Relaxed structures: P4mm BaTiO3(100) on Fm-3m LiF(100)

1 cell of BaTiO3(100) on 2 of LiF(100), with [001] along [001]; the film is strained by −0.2% and −1.8% in the plane and +2.2% along its normal. The learned potential PET-MAD placed the film on the substrate, for up to three pairs of terminations. DFT then relaxed up to 6 Å on each side of the interface, with the rest of the substrate held and the rest of the film rigid, and the same atoms of each slab alone.

The interface (5 Ba, 18 F, 18 Li, 15 O and 5 Ti atoms), relaxed in r2SCAN+rVV10:
61
Lattice="2.8046 2.8046 0 -2.8046 2.8046 0 0 0 50.4" pbc="T T F"
F -1.398 1.402 7.099
F -1.398 4.207 7.099
Li -2.803 2.803 7.182
Li 0.001 2.803 7.182
Li -1.398 1.404 9.115
F -2.802 2.804 9.126
F 0.003 2.804 9.126
Li -1.398 4.209 9.115
Li 0 0 11.115
F -1.402 1.402 11.115
F 1.402 1.402 11.115
Li 0 2.805 11.115
F 0 0 13.098
Li -1.402 1.402 13.098
Li 1.402 1.402 13.098
F 0 2.805 13.098
Li 0 0 15.081
F -1.402 1.402 15.081
F 1.402 1.402 15.081
Li 0 2.805 15.081
F 0 0 17.065
Li -1.402 1.402 17.065
Li 1.402 1.402 17.065
F 0 2.805 17.065
F 1.401 1.402 19.05
Li -0.002 2.804 19.055
Li 2.803 2.804 19.055
F 1.401 4.206 19.052
F -0.005 2.804 21.047
F 2.802 2.803 21.047
Li 1.399 4.204 21.001
Li 1.399 1.403 21.06
F 1.397 1.402 22.933
Li -2.797 2.802 23.09
Li -0.019 2.801 23.089
F 1.396 4.207 23.198
O 0.012 2.816 25.188
O 2.776 2.815 25.189
Ti 1.392 4.053 25.301
Ba -1.413 4.12 27.172
O 1.392 4.172 27.181
O 0.003 2.783 29.205
O 2.778 2.783 29.206
Ti 1.389 4.058 29.253
O 1.39 4.164 31.165
Ba -1.417 4.114 31.26
O -0.005 2.802 33.24
O 2.776 2.791 33.241
Ti 1.389 4.051 33.351
O 1.39 4.164 35.229
Ba -1.417 4.114 35.324
O -0.005 2.802 37.304
O 2.776 2.791 37.305
Ti 1.389 4.051 37.415
Ba -1.415 4.119 39.334
O 1.391 4.148 39.318
O -0.008 2.74 41.389
Ti 1.382 4.122 41.433
O -0.015 5.542 41.389
Ba -1.415 4.131 43.283
O 1.388 4.14 43.313

The strained slab of P4mm BaTiO3(100) alone (5 Ba, 15 O and 5 Ti atoms), relaxed in r2SCAN+rVV10:
25
Lattice="2.8046 2.8046 0 -2.8046 2.8046 0 0 0 32" pbc="T T F"
O 0.01 2.834 6.93
O 2.771 2.834 6.93
Ti 1.391 4.058 7.068
Ba -1.415 4.122 8.906
O 1.39 4.168 8.922
O 0.001 2.781 10.955
O 2.777 2.781 10.955
Ti 1.389 4.053 11.012
O 1.39 4.158 12.916
Ba -1.417 4.108 13.011
O -0.005 2.797 14.991
O 2.776 2.785 14.991
Ti 1.389 4.045 15.102
O 1.39 4.158 16.98
Ba -1.417 4.108 17.075
O -0.005 2.797 19.055
O 2.776 2.785 19.055
Ti 1.389 4.045 19.166
Ba -1.415 4.113 21.085
O 1.39 4.143 21.069
O -0.009 2.734 23.139
O -0.015 5.536 23.14
Ti 1.381 4.117 23.184
Ba -1.415 4.126 25.034
O 1.388 4.134 25.063

The interface (5 Ba, 18 F, 18 Li, 15 O and 5 Ti atoms), relaxed in r2SCAN+rVV10:
61
Lattice="2.8046 2.8046 0 -2.8046 2.8046 0 0 0 50.4" pbc="T T F"
F -1.398 1.402 6.916
F -1.398 4.207 6.916
Li -2.803 2.803 6.998
Li 0.001 2.803 6.998
Li -1.398 1.404 8.932
F -2.802 2.804 8.942
F 0.003 2.804 8.942
Li -1.398 4.209 8.932
Li 0 0 10.931
F -1.402 1.402 10.931
F 1.402 1.402 10.931
Li 0 2.805 10.931
F 0 0 12.915
Li -1.402 1.402 12.915
Li 1.402 1.402 12.915
F 0 2.805 12.915
Li 0 0 14.898
F -1.402 1.402 14.898
F 1.402 1.402 14.898
Li 0 2.805 14.898
F 0 0 16.881
Li -1.402 1.402 16.881
Li 1.402 1.402 16.881
F 0 2.805 16.881
Li 2.803 2.806 18.85
F -1.403 1.403 18.874
F 1.402 1.403 18.874
Li -0.002 2.806 18.887
F -0.002 0.001 20.848
Li 1.4 1.404 20.877
F -0.002 2.806 20.859
Li 1.398 4.209 20.875
Li -0.005 0.007 22.635
F 1.399 1.404 23.009
F 1.399 4.208 23.01
Li -0.003 2.804 23.458
O -0.008 2.8 25.456
Ba -0.002 5.604 25.492
O 1.392 1.395 27.392
Ti 0.005 2.802 27.392
O 1.392 4.197 27.392
O -0.006 2.808 29.41
Ba -0.004 5.59 29.415
O -1.4 1.446 31.373
O 1.381 1.435 31.374
Ti -0.006 2.695 31.485
O -0.005 2.808 33.363
Ba -0.008 5.563 33.458
O -1.4 1.446 35.438
O 1.381 1.435 35.438
Ti -0.006 2.695 35.549
O -0.005 2.808 37.427
Ba -0.008 5.563 37.522
O -1.388 1.429 39.473
O 1.381 1.426 39.473
Ti -0.014 2.706 39.507
O -0.006 2.807 41.47
Ba -0.007 5.564 41.555
Ti -0.007 2.668 43.384
O -1.377 1.483 43.495
O 1.369 1.483 43.494

The strained slab of P4mm BaTiO3(100) alone (5 Ba, 15 O and 5 Ti atoms), relaxed in r2SCAN+rVV10:
25
Lattice="2.8046 2.8046 0 -2.8046 2.8046 0 0 0 32" pbc="T T F"
O -0.01 2.804 6.986
Ba -0.009 5.592 7.017
O 1.389 1.401 8.909
Ti -0.009 2.778 8.909
O 1.396 4.205 8.909
O -0.009 2.809 10.936
Ba -0.01 5.583 10.943
O -1.404 1.444 12.899
O 1.377 1.433 12.899
Ti -0.01 2.693 13.01
O -0.009 2.806 14.888
Ba -0.011 5.561 14.983
O -1.404 1.444 16.963
O 1.377 1.433 16.963
Ti -0.01 2.693 17.074
O -0.009 2.806 18.952
Ba -0.011 5.561 19.047
O -1.391 1.427 20.999
O 1.378 1.424 20.998
Ti -0.017 2.704 21.032
O -0.009 2.805 22.995
Ba -0.011 5.562 23.081
Ti -0.01 2.666 24.91
O -1.38 1.481 25.02
O 1.366 1.481 25.02
